Relaxed crystal structures

BiHgO2I (Cmcm), relaxed in r2SCAN+rVV10:
{"group": "Cmcm", "cell": {"a": 5.84, "b": 13.037, "c": 5.505}, "sites": [["Hg", "4c", 0, 0.0816, 0.25], ["Bi", "4c", 0, 0.414, 0.25], ["O", "8e", 0.271, 0, 0], ["I", "4c", 0, 0.7677, 0.25]]}

TlBiXeO2 (Cmcm), relaxed in r2SCAN+rVV10:
{"group": "Cmcm", "cell": {"a": 5.855, "b": 17.228, "c": 5.625}, "sites": [["Tl", "4c", 0, 0.0826, 0.25], ["Bi", "4c", 0, 0.4418, 0.25], ["O", "8e", 0.2741, 0, 0], ["Xe", "4c", 0, 0.7462, 0.25]]}

BaBiAuO2 (Cmcm), relaxed in r2SCAN+rVV10:
{"group": "Cmcm", "cell": {"a": 5.944, "b": 12.974, "c": 5.708}, "sites": [["Ba", "4c", 0, 0.1133, 0.25], ["Bi", "4c", 0, 0.4217, 0.25], ["O", "8e", 0.2764, 0, 0], ["Au", "4c", 0, 0.7505, 0.25]]}

BaBiAuO2 (P21/m), relaxed in r2SCAN+rVV10:
{"group": "P2_1/m", "cell": {"a": 5.946, "b": 5.705, "c": 7.225, "beta": 116.04}, "sites": [["Ba", "2e", 0.1215, 0.25, 0.2266], ["Bi", "2e", 0.4153, 0.25, 0.8434], ["Au", "2e", 0.7686, 0.25, 0.5003], ["O", "4f", 0.2757, 0.0002, -0.0012]]}

PbBiAuO2 (Cmcm), relaxed in r2SCAN+rVV10:
{"group": "Cmcm", "cell": {"a": 5.547, "b": 12.453, "c": 5.515}, "sites": [["Pb", "4c", 0, 0.1087, 0.25], ["Bi", "4c", 0, 0.4085, 0.25], ["O", "8e", 0.2597, 0, 0], ["Au", "4c", 0, 0.7535, 0.25]]}

TlBiKrO2 (Cmcm), relaxed in r2SCAN+rVV10:
{"group": "Cmcm", "cell": {"a": 5.789, "b": 16.628, "c": 5.592}, "sites": [["Tl", "4c", 0, 0.087, 0.25], ["Bi", "4c", 0, 0.4391, 0.25], ["O", "8e", 0.2722, 0, 0], ["Kr", "4c", 0, 0.7467, 0.25]]}
